Relaxed structures: Fm-3m HfC(100) on P-3m1 NiTe2(0001)

8 cells of HfC(100) on 7 of NiTe2(0001), with [01-1] along [1-100]; the film is strained by +2.8% and +1.8% in the plane and −0.6% along its normal. The learned potential PET-MAD placed the film on the substrate, for up to three pairs of terminations. DFT then relaxed up to 6 Å on each side of the interface, with the rest of the substrate held and the rest of the film rigid, and the same atoms of each slab alone.

The interface (40 C, 40 Hf, 21 Ni and 42 Te atoms), relaxed in r2SCAN+rVV10:
143
Lattice="0 6.6667 0 -13.4716 -3.3334 0 0 0 38.4" pbc="T T F"
Te -11.547 -2.228 6.754
Te -9.623 1.106 6.754
Te -5.774 1.106 6.754
Te -1.925 1.106 6.754
Te -7.698 4.439 6.754
Te -3.849 4.439 6.754
Te 0 4.439 6.754
Ni -11.546 -0.007 8.08
Ni -7.697 -0.007 8.08
Ni -3.848 -0.007 8.08
Ni -9.622 3.326 8.08
Ni -5.773 3.326 8.08
Ni -1.924 3.326 8.08
Ni 0.001 6.659 8.08
Te -9.624 -1.116 9.359
Te -5.775 -1.116 9.359
Te -11.548 2.217 9.359
Te -7.699 2.217 9.359
Te -3.85 2.217 9.359
Te -0.001 2.217 9.359
Te -1.926 5.55 9.359
Te -11.547 -2.222 12.093
Te -9.623 1.111 12.093
Te -5.774 1.111 12.093
Te -1.925 1.111 12.093
Te -7.698 4.444 12.093
Te -3.849 4.444 12.093
Te 0 4.444 12.093
Ni -11.547 0 13.395
Ni -7.698 0 13.395
Ni -3.849 0 13.395
Ni 0 0 13.395
Ni -9.623 3.333 13.395
Ni -5.774 3.333 13.395
Ni -1.925 3.333 13.395
Te -9.623 -1.111 14.697
Te -5.774 -1.111 14.697
Te -11.547 2.222 14.697
Te -7.698 2.222 14.697
Te -3.849 2.222 14.697
Te 0 2.222 14.697
Te -1.925 5.556 14.697
Te -11.621 -2.308 17.431
Te -13.387 1.024 17.432
Te -9.572 1.084 17.381
Te -5.768 1.081 17.351
Te -1.964 1.084 17.379
Te -7.719 4.255 17.391
Te -3.82 4.253 17.39
Ni -7.674 -0.116 18.544
Ni -3.861 -0.118 18.542
Ni -11.502 -0.078 18.683
Ni -9.644 3.257 18.749
Ni -0.035 6.587 18.682
Ni -5.771 3.237 18.782
Ni -1.897 3.258 18.752
Te -5.767 -1.118 19.846
Te -9.566 -1.125 19.897
Te -1.971 5.543 19.898
Te -11.505 2.137 20.142
Te -0.033 2.137 20.141
Te -7.672 2.077 20.23
Te -3.869 2.076 20.23
C -10.793 1.909 22.487
C -7.429 1.903 22.487
C -4.098 1.903 22.487
C -0.736 1.907 22.487
Hf -12.51 -3.054 22.577
C -10.835 -1.42 22.557
C -7.458 -1.421 22.558
Hf -9.138 0.228 22.578
Hf -5.764 0.217 22.579
Hf -2.39 0.229 22.578
Hf -12.489 0.279 22.576
Hf -9.147 3.641 22.553
Hf -5.765 3.647 22.551
Hf -2.382 3.641 22.552
C -4.071 5.246 22.557
C -0.692 5.247 22.557
C -12.497 -3.07 24.77
Hf -10.822 -1.409 24.816
Hf -7.45 -1.414 24.815
C -12.505 0.263 24.77
C -9.136 0.268 24.768
C -5.765 0.266 24.766
C -2.394 0.268 24.768
Hf -10.812 1.932 24.811
Hf -7.45 1.929 24.801
Hf -4.078 1.93 24.801
Hf -0.716 1.932 24.811
C -9.132 3.589 24.756
C -5.765 3.591 24.75
C -2.397 3.589 24.756
Hf -4.077 5.253 24.815
Hf -0.706 5.259 24.815
Hf -12.5 -3.074 27.081
C -10.816 -1.407 27.081
C -7.448 -1.407 27.081
Hf -12.5 0.26 27.081
Hf -9.132 0.26 27.081
Hf -5.764 0.26 27.081
Hf -2.397 0.26 27.081
C -10.816 1.926 27.081
C -7.448 1.926 27.081
C -4.08 1.926 27.081
C -0.713 1.926 27.081
Hf -9.132 3.593 27.081
Hf -5.764 3.593 27.081
Hf -2.397 3.593 27.081
C -4.08 5.26 27.081
C -0.713 5.26 27.081
Hf -10.815 -1.406 29.348
Hf -7.447 -1.406 29.348
Hf -10.815 1.928 29.348
Hf -7.447 1.928 29.348
Hf -4.079 1.928 29.348
Hf -0.711 1.928 29.348
Hf -4.079 5.261 29.348
Hf -0.711 5.261 29.348
C -12.503 -3.076 29.395
C -12.503 0.257 29.395
C -9.135 0.257 29.395
C -5.767 0.257 29.395
C -2.399 0.257 29.395
C -9.135 3.59 29.395
C -5.767 3.59 29.395
C -2.399 3.59 29.395
Hf -12.501 -3.074 31.586
Hf -12.501 0.26 31.586
Hf -9.133 0.26 31.586
Hf -5.765 0.26 31.586
Hf -2.397 0.26 31.586
Hf -9.133 3.593 31.586
Hf -5.765 3.593 31.586
Hf -2.397 3.593 31.586
C -10.818 -1.41 31.659
C -7.45 -1.41 31.659
C -10.818 1.923 31.659
C -7.45 1.923 31.659
C -4.082 1.923 31.659
C -0.714 1.923 31.659
C -4.082 5.256 31.659
C -0.714 5.256 31.659

The strained slab of Fm-3m HfC(100) alone (40 C and 40 Hf atoms), relaxed in r2SCAN+rVV10:
80
Lattice="0 6.6667 0 -13.4716 -3.3334 0 0 0 22.4" pbc="T T F"
C -10.818 -1.435 6.624
C -7.45 -1.435 6.624
C -10.818 1.898 6.624
C -7.45 1.898 6.624
C -4.082 1.898 6.624
C -0.714 1.898 6.624
C -4.082 5.231 6.624
C -0.714 5.231 6.624
Hf -12.5 0.233 6.694
Hf -9.132 0.233 6.694
Hf -5.764 0.233 6.694
Hf -2.396 0.233 6.694
Hf -12.5 3.567 6.694
Hf -9.132 3.566 6.694
Hf -5.764 3.566 6.694
Hf -2.396 3.566 6.694
Hf -10.816 -1.433 8.917
Hf -7.448 -1.433 8.917
C -12.5 0.233 8.892
C -9.133 0.233 8.892
C -5.765 0.233 8.892
C -2.397 0.233 8.892
Hf -10.816 1.9 8.917
Hf -7.448 1.9 8.917
Hf -4.08 1.9 8.917
Hf -0.712 1.9 8.917
C -12.5 3.566 8.892
C -9.133 3.566 8.892
C -5.765 3.566 8.892
C -2.397 3.566 8.892
Hf -4.08 5.233 8.917
Hf -0.712 5.233 8.917
C -10.816 -1.434 11.2
C -7.448 -1.433 11.2
Hf -12.5 0.233 11.2
Hf -9.132 0.233 11.2
Hf -5.764 0.233 11.2
Hf -2.397 0.233 11.2
C -10.816 1.9 11.2
C -7.448 1.9 11.2
C -4.08 1.9 11.2
C -0.713 1.9 11.2
Hf -12.5 3.566 11.2
Hf -9.132 3.566 11.2
Hf -5.764 3.567 11.2
Hf -2.397 3.567 11.2
C -4.08 5.233 11.2
C -0.713 5.233 11.2
Hf -10.815 -1.432 13.468
Hf -7.447 -1.432 13.468
C -12.503 0.231 13.514
C -9.135 0.231 13.514
C -5.767 0.231 13.514
C -2.399 0.231 13.514
Hf -10.815 1.901 13.468
Hf -7.447 1.901 13.468
Hf -4.079 1.901 13.468
Hf -0.711 1.901 13.468
C -12.503 3.564 13.514
C -9.135 3.564 13.514
C -5.767 3.564 13.514
C -2.399 3.564 13.514
Hf -4.079 5.235 13.468
Hf -0.711 5.235 13.468
Hf -12.501 0.233 15.705
Hf -9.133 0.233 15.705
Hf -5.765 0.233 15.705
Hf -2.397 0.233 15.705
Hf -12.501 3.567 15.705
Hf -9.133 3.567 15.705
Hf -5.765 3.567 15.705
Hf -2.397 3.567 15.705
C -10.818 -1.437 15.778
C -7.45 -1.437 15.778
C -10.818 1.896 15.778
C -7.45 1.896 15.778
C -4.082 1.896 15.778
C -0.714 1.896 15.778
C -4.082 5.23 15.778
C -0.714 5.23 15.778
